Relaxed point defects in AgCu2SbSe4 (I-42m)

Each is one defect in a periodic cell, named by the atoms that it adds and removes. Nearby atoms may have rearranged, and its site needn't be the most stable one. Unless it was free, the lattice is the bulk crystal's, which may come from another functional.

One interstitial H atom (Ag6Cu12HSb6Se24, charge +1), loosely relaxed in r2SCAN:
49
Lattice="2.9261 -8.7782 -5.6442 2.9261 8.7782 -5.6442 8.7782 -2.9261 5.6442" pbc="T T T"
Cu 5.808 -2.969 -8.44
H 6.459 2.008 -7.816
Se 4.379 -1.46 -7.266
Se 7.263 -4.442 -7.207
Se 10.25 -1.479 -7.222
Se 4.321 4.422 -7.178
Se 7.513 1.22 -7.012
Sb 5.796 -5.871 -5.658
Sb 11.634 0.033 -5.672
Ag 8.75 -2.952 -5.639
Sb 5.821 5.861 -5.64
Sb 5.719 -0.1 -5.529
Se 7.258 -7.278 -4.076
Se 13.085 -1.422 -4.112
Se 4.365 7.257 -4.061
Se 10.262 -4.415 -4.042
Se 4.478 -4.35 -4.034
Se 7.286 -1.443 -4.025
Se 4.393 1.442 -3.98
Se 10.237 1.424 -4.02
Se 7.23 4.444 -4.021
Cu 2.595 -5.447 -3.234
Cu 5.911 -8.876 -2.919
Cu 8.739 -5.859 -2.847
Cu 11.695 -2.928 -2.804
Cu 2.844 -0.013 -2.836
Cu 8.747 -0.018 -2.771
Cu 5.844 2.921 -2.774
Cu 11.666 2.928 -2.816
Cu 8.762 5.832 -2.812
Cu 5.877 -2.874 -2.704
Se 10.177 -7.343 -1.604
Se 7.344 -4.374 -1.578
Se 4.316 -1.476 -1.579
Se 10.2 -1.511 -1.572
Se 1.439 1.489 -1.616
Se 7.324 1.487 -1.57
Se 10.193 4.351 -1.574
Ag 11.689 -5.898 -0.015
Sb 8.746 -2.922 0.016
Ag 11.666 -0.06 0.039
Ag 5.84 -0.013 -0.006
Sb 8.753 2.931 0.011
Ag 5.887 -5.73 0.098
Se 10.176 -4.381 1.568
Se 7.318 -1.497 1.603
Se 10.181 1.487 1.586
Cu 8.744 0.01 2.824
Ag 8.775 -2.93 5.618

One interstitial H atom (Ag6Cu12HSb6Se24, charge -1), loosely relaxed in r2SCAN:
49
Lattice="2.9261 -8.7782 -5.6442 2.9261 8.7782 -5.6442 8.7782 -2.9261 5.6442" pbc="T T T"
Cu 5.807 -2.908 -8.552
Cu 5.776 2.769 -8.508
Cu 8.816 -0.028 -8.435
Se 4.436 4.396 -7.361
Se 7.235 -4.431 -7.312
Se 4.411 -1.478 -7.189
Se 10.279 -1.411 -7.154
Se 7.299 1.397 -7.227
Ag 8.612 -2.838 -5.768
Ag 3.068 2.796 -5.819
Sb 5.838 -5.855 -5.666
Sb 5.842 -0.012 -5.652
Sb 5.786 5.818 -5.652
Ag 14.569 -2.882 -5.649
Ag 8.753 2.878 -5.601
Ag 2.974 -2.908 -5.42
Se 10.195 -4.333 -4.269
Se 7.289 4.463 -4.057
Se 4.422 7.324 -4.081
Se 7.264 -7.277 -4.046
Se 4.408 -4.524 -3.989
Se 7.186 -1.497 -4.032
Se 12.997 -1.528 -4.042
Se 10.186 1.312 -4.027
Se 4.402 1.392 -4.046
Cu 8.739 -5.785 -2.94
Cu 11.622 2.838 -2.863
Cu 5.852 2.938 -2.871
Cu 11.637 -3.075 -2.816
Cu 8.692 -0.112 -2.797
Cu 2.891 -0.047 -2.794
Cu 8.757 5.888 -2.772
Cu 5.815 -3.011 -2.74
H 11.545 -6.005 -2.646
Se 10.625 -6.946 -1.916
Se 7.332 -4.419 -1.558
Se 10.185 -1.573 -1.622
Se 1.473 1.475 -1.604
Se 7.291 1.466 -1.623
Se 10.204 4.343 -1.619
Se 4.346 -1.524 -1.543
Sb 8.75 2.917 -0.078
Sb 8.87 -8.66 -0.02
Sb 8.729 -2.923 0.021
Ag 5.848 -0.006 0.013
Se 10.354 1.469 1.34
Se 10.129 -4.364 1.634
Se 7.349 -1.457 1.642
Cu 8.919 0.002 2.683

One interstitial C atom (Ag6CCu12Sb6Se24, charge +2), loosely relaxed in r2SCAN:
49
Lattice="2.9261 -8.7782 -5.6442 2.9261 8.7782 -5.6442 8.7782 -2.9261 5.6442" pbc="T T T"
Cu 5.787 3.041 -8.353
Cu 6.41 -2.661 -8.05
Se 10.285 -1.187 -7.372
Se 4.555 -1.483 -7.236
Se 7.274 1.559 -7.186
Se 4.241 4.425 -7.186
Se 7.503 -4.457 -7.127
Ag 3.04 -8.609 -5.656
Ag 9.124 -2.825 -5.718
Sb 5.855 -5.763 -5.628
Ag 3.131 -2.903 -5.607
Sb 5.933 0.009 -5.634
Ag 2.953 2.835 -5.593
Sb 5.771 5.767 -5.619
Se 7.361 -1.571 -4.168
Se 13.265 -1.321 -4.08
Se 7.254 4.312 -4.052
Se 4.464 7.384 -4.088
Se 7.309 -7.129 -4.019
Se 4.434 -4.413 -3.987
Se 10.432 -4.293 -4.006
Se 4.325 1.219 -4.015
Se 10.263 1.364 -4.002
Cu 5.415 3.091 -3.285
Cu 5.75 -8.564 -2.898
Cu 8.909 -5.757 -2.913
Cu 12.051 -2.956 -2.935
Cu 9.025 -0.401 -2.941
Cu 5.99 -2.996 -2.848
Cu 11.61 2.96 -2.84
Cu 2.811 -0.191 -2.741
Cu 8.283 5.565 -2.338
Se 4.291 -1.747 -1.666
Se 1.62 1.543 -1.653
Se 7.394 -4.427 -1.599
Se 10.466 -1.714 -1.6
Se 10.335 4.599 -1.617
Se 10.252 -7.16 -1.505
Se 7.437 0.498 -1.368
Sb 8.334 3.337 -0.535
Sb 8.885 -3.025 -0.082
Sb 8.835 -8.707 -0.007
Ag 5.967 -5.877 0.033
Ag 5.168 -0.155 0.065
C 8.165 0.287 0.308
Se 9.59 1.294 1.004
Se 7.545 -1.071 1.434
Se 10.209 -4.48 1.544
Cu 8.824 0.121 3.155

One interstitial C atom (Ag6CCu12Sb6Se24), loosely relaxed in r2SCAN:
49
Lattice="2.9261 -8.7782 -5.6442 2.9261 8.7782 -5.6442 8.7782 -2.9261 5.6442" pbc="T T T"
Cu 5.808 2.868 -8.515
Cu 6.245 -2.713 -8.086
Se 4.403 4.379 -7.272
Se 4.453 -1.349 -7.242
Se 10.409 -1.267 -7.169
Se 7.307 1.483 -7.227
Se 7.495 -4.488 -7.104
Ag 8.569 -2.474 -5.819
Sb 5.804 -5.852 -5.697
Ag 3.002 -2.887 -5.683
Ag 14.449 -2.893 -5.599
Sb 5.813 0.111 -5.633
Ag 8.718 2.951 -5.553
Sb 5.769 5.818 -5.592
Se 10.065 -4.054 -4.245
Se 7.262 -7.237 -4.092
Se 4.374 -4.446 -4.083
Se 12.994 -1.365 -4.066
Se 4.246 1.379 -4.053
Se 4.454 7.412 -4.054
Se 7.104 -1.396 -3.987
Se 10.111 1.346 -3.988
Se 7.251 4.472 -3.966
Se 1.997 4.377 -3.723
Cu 8.778 -5.703 -3.053
Cu 5.81 2.848 -2.972
Cu 11.654 -2.933 -2.854
Cu 5.922 -8.703 -2.756
Cu 5.819 -3.047 -2.759
Cu 2.819 -0.204 -2.847
Cu 11.557 2.804 -2.755
Cu 8.66 -0.082 -2.721
Cu 8.786 5.775 -2.584
Se 10.732 -6.955 -2.286
Se 7.333 -4.464 -1.577
Se 10.152 -1.535 -1.574
Se 1.443 1.317 -1.593
Se 7.149 1.403 -1.584
Se 4.316 -1.591 -1.546
Se 10.117 4.177 -1.384
Ag 11.652 -0.01 -0.108
Sb 8.895 -8.427 -0.004
Sb 8.736 -3.01 0.007
Ag 5.784 -0.127 0.067
Sb 8.342 2.946 0.059
Se 10.087 -4.549 1.572
Se 7.307 -1.628 1.634
C 8.949 1.772 1.809
Cu 9.05 -0.184 2.507

One interstitial C atom (Ag6CCu12Sb6Se24, charge +1, atomic moments summing to 0.8 μB), loosely relaxed in r2SCAN:
49
Lattice="2.9261 -8.7782 -5.6442 2.9261 8.7782 -5.6442 8.7782 -2.9261 5.6442" pbc="T T T"
Cu 5.911 -2.924 -8.431
Cu 8.687 -0.009 -8.403
Cu 5.849 2.934 -8.422
Se 10.296 -1.379 -7.294
Se 7.313 -4.466 -7.249
Se 4.454 -1.441 -7.245
Se 7.289 1.479 -7.158
Se 4.476 4.5 -7.229
Ag 8.755 -2.851 -5.779
Ag 3.039 2.879 -5.77
Sb 5.703 -5.751 -5.708
Ag 2.993 -2.819 -5.57
Sb 5.85 -0.005 -5.628
Sb 11.645 -0.013 -5.551
Se 7.063 -7.263 -4.13
Se 10.289 -4.247 -4.125
Se 7.262 -1.497 -4.092
Se 4.354 1.363 -4.074
Se 7.273 4.409 -4.054
Se 4.395 7.325 -4.089
Se 4.395 -4.359 -3.977
Se 13.162 -1.414 -4.029
Se 10.257 1.46 -3.982
Cu 9.067 -6.114 -3.185
Cu 8.753 -0.062 -2.871
Cu 5.811 2.885 -2.923
Cu 11.76 -2.909 -2.784
Cu 5.869 -2.932 -2.695
Cu 2.849 -0.004 -2.711
Cu 11.645 2.949 -2.714
Cu 8.725 5.714 -2.668
Se 7.302 1.451 -1.765
Se 7.475 -4.454 -1.699
Se 1.35 1.608 -1.703
Se 10.214 -1.499 -1.603
Se 4.467 -1.374 -1.459
Se 10.225 -7.315 -1.397
Se 10.126 4.248 -1.437
Ag 5.951 -5.768 -0.019
Sb 8.822 -3.014 -0.042
Sb 2.964 -2.861 0.036
Sb 8.619 2.728 0.13
Ag 6.07 0.178 0.155
C 7.335 1.396 1.463
Se 10.436 1.483 1.52
Se 7.299 -1.699 1.608
Se 10.184 -4.381 1.657
Cu 8.587 0.253 2.5
Ag 8.758 -2.887 5.566

One interstitial O atom (Ag6Cu12OSb6Se24, charge -2), loosely relaxed in r2SCAN:
49
Lattice="2.9261 -8.7782 -5.6442 2.9261 8.7782 -5.6442 8.7782 -2.9261 5.6442" pbc="T T T"
Cu 5.993 -2.808 -8.317
Se 4.446 -1.377 -7.171
Se 10.362 -1.445 -7.207
Se 7.368 1.433 -7.203
Se 4.497 4.444 -7.247
Se 7.289 -4.385 -7.043
Ag 2.972 2.975 -5.7
Sb 5.794 -5.976 -5.602
Ag 2.984 -2.977 -5.645
Ag 8.919 -2.917 -5.592
Sb 5.847 0.079 -5.589
Ag 8.793 2.962 -5.57
Se 7.299 -1.431 -4.098
Se 7.371 -7.228 -3.954
Se 4.514 -4.357 -4.018
Se 10.365 -4.375 -3.981
Se 13.205 -1.395 -4.033
Se 4.287 1.39 -4.017
Se 10.302 1.419 -4.001
Se 7.202 4.444 -4.024
Se 4.438 7.402 -4.031
Cu 5.606 3.023 -2.887
Cu 5.962 -8.762 -2.8
Cu 3.033 -5.842 -2.817
Cu 8.857 -5.784 -2.752
Cu 5.843 -2.793 -2.757
Cu 11.775 -2.838 -2.764
Cu 8.759 -0.027 -2.809
Cu 2.681 0.039 -2.682
Cu 11.646 2.944 -2.697
Cu 8.801 5.629 -2.67
Se 7.33 1.676 -1.924
Se 1.214 1.697 -1.82
Se 7.314 -4.336 -1.581
Se 10.234 -7.355 -1.539
Se 10.188 -1.472 -1.536
Se 4.359 -1.318 -1.538
Se 10.172 4.23 -1.361
Ag 5.975 0.184 -0.174
Sb 8.828 -8.747 0.038
Sb 8.791 -3.016 0.038
Sb 2.929 -2.836 0.021
Sb 8.594 2.598 0.198
O 7.647 1.126 1.051
Se 10.218 -4.461 1.605
Se 7.231 -1.744 1.571
Se 10.507 1.622 1.638
Cu 8.662 0.062 2.308
Ag 8.842 -2.864 5.508

One interstitial O atom (Ag6Cu12OSb6Se24), loosely relaxed in r2SCAN:
49
Lattice="2.9261 -8.7782 -5.6442 2.9261 8.7782 -5.6442 8.7782 -2.9261 5.6442" pbc="T T T"
Cu 5.857 2.894 -8.463
Cu 6.006 -2.772 -8.295
Se 10.303 -1.416 -7.275
Se 4.476 4.463 -7.258
Se 4.395 -1.392 -7.182
Se 7.313 1.434 -7.206
Se 7.353 -4.377 -7.121
Sb 5.764 -5.783 -5.674
Ag 8.934 -2.874 -5.602
Sb 5.853 0.018 -5.621
Sb 11.66 0.019 -5.613
Ag 8.789 2.93 -5.604
Se 7.239 -7.269 -4.185
Se 7.285 -1.46 -4.078
Se 4.324 1.412 -4.114
Se 4.403 7.406 -4.091
Se 4.405 -4.369 -3.997
Se 10.28 -4.449 -3.993
Se 13.112 -1.421 -4.042
Se 10.274 1.456 -3.985
Se 7.2 4.419 -4.048
Cu 8.676 -5.863 -2.856
Cu 5.682 2.955 -2.903
Cu 5.895 -8.739 -2.845
Cu 11.679 -2.903 -2.796
Cu 5.806 -2.839 -2.756
Cu 2.846 -0.019 -2.777
Cu 8.732 0.005 -2.822
Cu 11.656 2.976 -2.708
Cu 8.743 5.631 -2.698
Se 7.277 1.595 -1.812
Se 1.362 1.604 -1.743
Se 10.122 -7.344 -1.568
Se 7.285 -4.351 -1.589
Se 10.159 -1.484 -1.57
Se 4.407 -1.344 -1.49
Se 10.125 4.216 -1.397
Ag 6.155 0.03 -0.063
Ag 11.681 0.061 -0.113
Ag 11.676 -5.912 -0.025
Sb 8.761 -2.997 0.029
Sb 2.912 -2.849 0.021
Sb 8.628 2.614 0.208
O 7.824 1 1.071
Se 10.211 -4.421 1.617
Se 10.583 1.634 1.634
Se 7.266 -1.757 1.656
Cu 8.82 0.153 2.46
Ag 8.731 -2.842 5.543

One interstitial O atom (Ag6Cu12OSb6Se24, charge -1, atomic moments summing to 0.8 μB), loosely relaxed in r2SCAN:
49
Lattice="2.9261 -8.7782 -5.6442 2.9261 8.7782 -5.6442 8.7782 -2.9261 5.6442" pbc="T T T"
Cu 6.009 -2.779 -8.303
Se 10.317 -1.423 -7.259
Se 4.462 4.455 -7.251
Se 4.412 -1.386 -7.188
Se 7.311 1.445 -7.213
Se 7.33 -4.384 -7.102
Sb 5.771 -5.834 -5.659
Ag 8.931 -2.894 -5.599
Sb 5.846 0.034 -5.615
Sb 11.683 0.028 -5.613
Ag 8.782 2.934 -5.589
Se 7.273 -7.261 -4.134
Se 7.283 -1.455 -4.09
Se 4.306 1.404 -4.091
Se 7.188 4.43 -4.055
Se 4.427 7.408 -4.064
Se 4.433 -4.361 -4.011
Se 10.305 -4.44 -4
Se 13.124 -1.417 -4.037
Se 10.28 1.445 -3.987
Cu 5.648 2.978 -2.918
Cu 5.914 -8.728 -2.821
Cu 2.942 -5.856 -2.835
Cu 8.722 -5.85 -2.833
Cu 11.691 -2.896 -2.784
Cu 5.808 -2.831 -2.754
Cu 2.8 -0.009 -2.763
Cu 8.731 -0.004 -2.824
Cu 11.652 2.973 -2.707
Cu 8.744 5.628 -2.695
Se 7.29 1.63 -1.858
Se 1.334 1.61 -1.737
Se 10.152 -7.356 -1.57
Se 7.29 -4.357 -1.591
Se 10.151 -1.491 -1.567
Se 4.385 -1.343 -1.502
Se 10.126 4.223 -1.392
Ag 11.684 0.04 -0.104
Ag 6.103 0.063 -0.1
Ag 11.691 -5.909 -0.036
Sb 8.768 -3.013 0.032
Sb 2.907 -2.846 0.012
Sb 8.617 2.591 0.195
O 7.773 1.02 1.061
Se 10.221 -4.445 1.606
Se 7.275 -1.764 1.64
Se 10.569 1.635 1.634
Cu 8.79 0.125 2.422
Ag 8.751 -2.866 5.552

One interstitial N atom (Ag6Cu12NSb6Se24, charge -3), loosely relaxed in r2SCAN:
49
Lattice="2.9261 -8.7782 -5.6442 2.9261 8.7782 -5.6442 8.7782 -2.9261 5.6442" pbc="T T T"
Se 7.349 -1.318 -9.652
Cu 5.701 2.991 -8.546
Cu 6.137 -2.66 -8.116
Se 10.314 -1.151 -7.23
Se 7.235 1.618 -7.234
Se 4.235 4.409 -7.201
Se 4.456 -1.276 -7.147
Se 7.586 -4.196 -6.974
Sb 5.739 -5.83 -5.982
Sb 5.701 5.904 -5.663
Sb 5.884 0.153 -5.558
Ag 14.267 -3.111 -5.527
Ag 9.085 -2.612 -5.496
Se 7.203 -7.179 -4.248
Se 4.364 -4.467 -4.188
Se 10.424 -4.406 -4.163
Se 12.955 -1.344 -4.083
Se 7.218 4.499 -4.114
Se 7.281 -1.389 -3.986
Se 4.371 1.496 -3.964
Se 10.092 1.395 -3.943
Cu 8.848 -5.877 -3.054
Se 1.91 4.213 -3.108
Cu 5.884 -3.063 -2.989
Cu 2.933 -0.152 -2.872
Cu 8.589 5.98 -2.856
Cu 5.853 -8.522 -2.812
Cu 11.634 -2.866 -2.76
Cu 11.538 2.954 -2.798
Cu 5.797 3.078 -2.812
Cu 8.659 0.026 -2.592
Se 10.564 -7.32 -2.111
Se 7.375 -4.487 -1.765
Se 4.374 -1.663 -1.687
Se 9.976 4.437 -1.711
Se 1.301 1 -1.556
Se 7.258 1.651 -1.51
Se 10.186 -1.448 -1.441
Ag 11.636 -5.913 -0.196
Ag 5.693 0.047 -0.185
Sb 8.756 -3.102 -0.064
Sb 8.841 -8.411 -0.003
Ag 5.918 -5.793 0.03
Sb 9.017 2.728 0.09
Ag 11.505 0.205 0.241
Se 7.15 -1.646 1.295
Se 10.219 -4.536 1.529
N 8.849 1.22 2.02
Cu 8.868 -0.687 2.585

One interstitial N atom (Ag6Cu12NSb6Se24, charge -1), loosely relaxed in r2SCAN:
49
Lattice="2.9261 -8.7782 -5.6442 2.9261 8.7782 -5.6442 8.7782 -2.9261 5.6442" pbc="T T T"
Cu 5.85 -3.175 -8.473
Cu 8.452 -0.236 -8.183
Se 10.259 -1.547 -7.384
Se 4.442 -1.636 -7.315
Se 4.378 4.58 -7.257
N 7.338 0.604 -6.874
Se 6.925 2.381 -6.858
Ag 8.913 -3.029 -5.707
Sb 6.003 -0.335 -5.673
Sb 11.599 -0.052 -5.674
Ag 3.094 2.832 -5.733
Ag 2.952 -8.64 -5.613
Sb 5.804 -5.897 -5.646
Se 4.492 -4.218 -4.215
Se 4.58 1.29 -4.181
Se 10.317 -4.553 -4.057
Se 4.243 7.221 -4.051
Se 7.467 -1.606 -3.991
Se 13.179 -1.328 -3.992
Se 10.302 1.529 -4.028
Se 7.011 -7.365 -3.903
Se 7.167 4.475 -3.925
Cu 2.873 -5.519 -3.084
Cu 8.717 -6.011 -2.89
Cu 11.85 -3.045 -2.885
Cu 3.011 -0.05 -2.925
Cu 8.892 -0.032 -2.84
Cu 5.915 2.728 -2.807
Cu 5.938 -2.985 -2.731
Se 10.378 -1.55 -1.698
Se 1.534 1.414 -1.669
Se 10.187 -7.448 -1.636
Se 7.433 -4.432 -1.568
Se 4.444 -1.483 -1.626
Se 7.392 1.357 -1.553
Se 4.435 4.193 -1.585
Se 10.215 4.427 -1.52
Ag 11.539 -5.864 -0.098
Sb 8.823 -2.852 -0.091
Sb 2.914 -2.823 0.004
Sb 8.833 2.848 -0.017
Ag 5.677 0.128 0.086
Ag 5.982 -5.555 0.261
Se 10.205 -4.31 1.525
Se 7.317 -1.48 1.513
Se 10.252 1.31 1.494
Cu 5.923 -2.98 2.723
Cu 8.755 -5.703 2.839
Cu 8.787 -0.098 2.801

One interstitial N atom (Ag6Cu12NSb6Se24, charge +1), loosely relaxed in r2SCAN:
49
Lattice="2.9261 -8.7782 -5.6442 2.9261 8.7782 -5.6442 8.7782 -2.9261 5.6442" pbc="T T T"
Cu 5.795 -2.973 -8.417
Se 10.174 -1.373 -7.297
Se 4.48 4.31 -7.296
Se 7.259 -4.42 -7.163
Se 4.431 -1.418 -7.228
Se 7.54 1.631 -6.812
Ag 2.932 8.688 -5.655
Sb 5.833 -5.868 -5.617
Ag 8.755 -2.866 -5.641
Ag 2.995 2.923 -5.616
Sb 5.839 5.796 -5.648
Sb 5.765 -0.02 -5.499
Se 7.415 -7.256 -4.134
Se 10.3 -4.37 -4.094
Se 4.439 -4.303 -4.128
Se 13.067 -1.46 -4.149
Se 7.236 -1.474 -3.981
Se 10.235 1.353 -3.976
Se 7.195 4.377 -3.992
Se 4.38 7.202 -4.039
Se 4.32 1.384 -3.917
Cu 5.808 -8.663 -2.965
Cu 3.021 -5.906 -3.029
N 4.412 -7.288 -2.914
Cu 8.841 -5.842 -2.846
Cu 11.72 -2.93 -2.791
Cu 11.712 2.837 -2.792
Cu 8.685 5.84 -2.796
Cu 5.818 -2.965 -2.735
Cu 2.82 -0.057 -2.683
Cu 8.73 -0.09 -2.729
Cu 5.76 2.885 -2.747
Se 10.217 -7.342 -1.583
Se 7.415 -4.341 -1.617
Se 7.335 1.491 -1.6
Se 10.194 4.323 -1.6
Se 4.349 -1.513 -1.534
Se 10.256 -1.496 -1.537
Se 1.428 1.5 -1.532
Sb 8.713 -8.743 -0.034
Ag 11.634 -5.77 -0.032
Sb 8.793 -2.908 0.036
Ag 5.943 -0.064 -0.031
Sb 8.768 2.918 0.004
Ag 6.24 -5.482 0.336
Se 10.174 -4.381 1.639
Se 7.335 -1.526 1.646
Se 10.208 1.475 1.585
Cu 8.766 0.004 2.83

One interstitial N atom (Ag6Cu12NSb6Se24, atomic moments summing to 0.8 μB), loosely relaxed in r2SCAN:
49
Lattice="2.9261 -8.7782 -5.6442 2.9261 8.7782 -5.6442 8.7782 -2.9261 5.6442" pbc="T T T"
Cu 5.853 -3.148 -8.498
Cu 8.48 -0.2 -8.156
Se 4.445 -1.614 -7.329
Se 10.281 -1.506 -7.26
Se 4.334 4.591 -7.262
N 7.303 0.617 -6.893
Se 6.925 2.389 -6.848
Ag 8.864 -3.076 -5.695
Sb 5.959 -0.332 -5.663
Sb 11.667 -0.021 -5.669
Ag 3.092 2.83 -5.723
Ag 2.966 -8.725 -5.63
Sb 5.811 -5.9 -5.646
Se 4.485 -4.262 -4.194
Se 4.585 1.311 -4.165
Se 10.327 -4.545 -4.057
Se 7.439 -1.605 -4.008
Se 13.171 -1.365 -4.045
Se 10.29 1.436 -4.045
Se 4.328 7.211 -4.035
Se 7.038 -7.365 -3.924
Se 7.209 4.495 -3.944
Cu 2.806 -5.498 -3.075
Cu 8.731 -6 -2.922
Cu 11.822 -3.021 -2.879
Cu 3.008 -0.028 -2.92
Cu 8.849 -0.071 -2.812
Cu 5.932 2.781 -2.819
Cu 5.92 -2.984 -2.744
Se 10.35 -1.558 -1.659
Se 10.198 -7.426 -1.635
Se 7.448 -4.423 -1.6
Se 4.423 -1.494 -1.619
Se 1.536 1.42 -1.648
Se 7.386 1.377 -1.569
Se 4.414 4.193 -1.598
Se 10.215 4.394 -1.544
Ag 11.584 -5.855 -0.089
Sb 8.804 -2.871 -0.074
Sb 2.927 -2.855 -0.007
Sb 8.828 2.842 -0.018
Ag 5.707 0.111 0.069
Ag 6.037 -5.563 0.247
Se 10.207 -4.309 1.52
Se 7.33 -1.472 1.523
Se 10.25 1.322 1.497
Cu 8.716 -5.729 2.756
Cu 5.911 -2.931 2.776
Cu 8.794 -0.082 2.817

One interstitial Mg atom (Ag6Cu12MgSb6Se24, charge +2), relaxed in r2SCAN:
49
Lattice="2.9261 -8.7782 -5.6442 2.9261 8.7782 -5.6442 8.7782 -2.9261 5.6442" pbc="T T T"
Cu 5.806 -2.936 -8.466
Cu 8.777 -0.146 -8.432
Cu 5.859 2.812 -8.435
Se 10.304 -1.555 -7.269
Se 7.323 -4.345 -7.213
Se 4.42 -1.429 -7.217
Se 7.336 1.36 -7.217
Se 4.439 4.324 -7.24
Sb 5.829 5.8 -5.652
Sb 5.899 -5.765 -5.636
Ag 3.03 -2.877 -5.569
Sb 11.652 -0.119 -5.611
Sb 5.84 0.025 -5.612
Ag 2.922 2.898 -5.609
Ag 8.753 2.882 -5.623
Ag 8.804 -2.917 -5.549
Se 13.141 -1.516 -4.054
Se 10.325 1.424 -4.061
Se 4.393 7.249 -4.085
Se 7.259 -7.311 -3.996
Se 4.422 -4.471 -4.01
Se 7.311 -1.337 -4.014
Se 4.507 1.539 -4.009
Se 7.325 4.428 -4.047
Se 10.193 -4.518 -3.942
Cu 5.877 -2.891 -2.908
Cu 11.682 -2.967 -2.784
Cu 2.957 0.148 -2.845
Cu 8.755 0.134 -2.74
Cu 5.943 2.986 -2.687
Cu 8.591 -5.839 -2.558
Se 10.538 4.386 -1.928
Se 4.242 -1.572 -1.718
Se 10.226 -1.428 -1.628
Se 7.234 -4.26 -1.506
Se 1.541 1.546 -1.535
Se 10.21 -7.315 -1.442
Se 7.418 1.613 -1.338
Sb 8.805 -2.819 -0.054
Sb 8.994 3.343 -0.136
Ag 5.552 -0.236 -0.024
Mg 7.176 1.445 1.407
Se 10.285 -4.211 1.542
Se 10.146 1.607 1.483
Se 7.385 -1.349 1.577
Cu 9.07 -5.95 2.604
Cu 5.956 -2.947 2.781
Cu 8.879 0.086 2.951
Ag 8.768 -2.945 5.591

One interstitial Mg atom (Ag6Cu12MgSb6Se24), loosely relaxed in r2SCAN:
49
Lattice="2.9261 -8.7782 -5.6442 2.9261 8.7782 -5.6442 8.7782 -2.9261 5.6442" pbc="T T T"
Cu 5.832 -2.993 -8.513
Cu 8.744 -0.164 -8.452
Cu 5.82 2.735 -8.442
Se 4.434 -1.473 -7.294
Se 4.428 4.342 -7.339
Se 7.315 -4.413 -7.233
Se 10.215 -1.61 -7.246
Se 7.3 1.3 -7.185
Ag 3.207 -3.107 -5.701
Sb 5.798 5.804 -5.698
Sb 5.881 -5.825 -5.642
Sb 11.645 -0.209 -5.602
Sb 5.801 -0.058 -5.586
Ag 8.683 -2.96 -5.506
Ag 8.662 2.757 -5.511
Se 7.269 4.47 -4.053
Se 4.355 7.251 -4.143
Se 7.247 -7.352 -4.005
Se 13.133 -1.648 -4.041
Se 10.379 1.395 -4.047
Se 4.499 1.547 -4.049
Se 4.449 -4.537 -3.94
Se 7.328 -1.317 -3.924
Se 9.985 -4.55 -3.811
Cu 2.909 0.152 -2.891
Cu 11.593 -3.066 -2.813
Cu 5.883 -2.884 -2.83
Cu 8.814 0.15 -2.654
Cu 5.973 2.948 -2.714
Cu 8.443 -5.831 -2.489
Se 10.52 4.375 -2.201
Se 4.24 -1.505 -1.696
Se 10.229 -1.467 -1.594
Se 1.479 1.529 -1.554
Se 10.089 -7.308 -1.441
Se 7.111 -4.277 -1.324
Se 7.517 1.728 -1.324
Ag 11.586 5.722 -0.204
Ag 5.694 -0.122 -0.117
Sb 9.101 3.625 -0.129
Sb 8.802 -2.847 -0.004
Ag 11.679 0.066 0.002
Se 10.455 -4.275 1.328
Mg 7.238 1.621 1.383
Se 10.101 1.613 1.459
Se 7.376 -1.294 1.582
Cu 9.125 -5.924 2.444
Cu 5.885 -2.874 2.734
Cu 8.823 0.142 2.979

One interstitial Mg atom (Ag6Cu12MgSb6Se24, charge +1, atomic moments summing to 0.8 μB), relaxed in r2SCAN:
49
Lattice="2.9261 -8.7782 -5.6442 2.9261 8.7782 -5.6442 8.7782 -2.9261 5.6442" pbc="T T T"
Cu 8.757 -0.022 -8.496
Cu 5.861 2.878 -8.466
Cu 5.895 -2.871 -8.399
Se 10.247 -1.452 -7.287
Se 7.33 -4.376 -7.211
Se 4.39 -1.445 -7.183
Se 7.296 1.399 -7.237
Se 4.429 4.343 -7.235
Sb 5.871 -5.811 -5.657
Sb 11.69 -0.05 -5.664
Ag 8.831 -2.885 -5.622
Sb 5.837 0.015 -5.637
Ag 2.989 2.91 -5.606
Ag 8.771 2.855 -5.637
Sb 5.81 5.82 -5.626
Se 7.25 -7.32 -4.093
Se 4.405 -4.446 -4.06
Se 13.161 -1.453 -4.072
Se 7.255 -1.426 -4.061
Se 10.309 1.422 -4.058
Se 7.311 4.413 -4.081
Se 4.385 7.301 -4.085
Se 4.423 1.423 -4.011
Se 10.123 -4.322 -3.866
Cu 5.819 -2.931 -2.869
Cu 8.754 0.018 -2.894
Cu 5.805 2.991 -2.878
Cu 8.661 -5.909 -2.777
Cu 11.788 -2.949 -2.847
Cu 8.738 5.817 -2.781
Cu 2.978 0.003 -2.721
Se 10.378 4.425 -1.777
Se 7.201 -4.43 -1.657
Se 10.184 -7.356 -1.601
Se 4.371 -1.551 -1.558
Se 1.526 1.53 -1.601
Se 7.382 1.57 -1.557
Se 10.169 -1.513 -1.519
Ag 11.673 -5.914 -0.028
Sb 8.783 -3.208 0.003
Ag 5.804 0.014 -0.046
Mg 8.791 0.066 -0.013
Sb 8.753 3.333 -0.009
Se 7.42 -1.509 1.52
Se 10.167 1.62 1.533
Se 10.362 -4.399 1.676
Cu 8.893 -5.917 2.766
Cu 8.814 0.041 2.853
Ag 8.773 -2.891 5.568
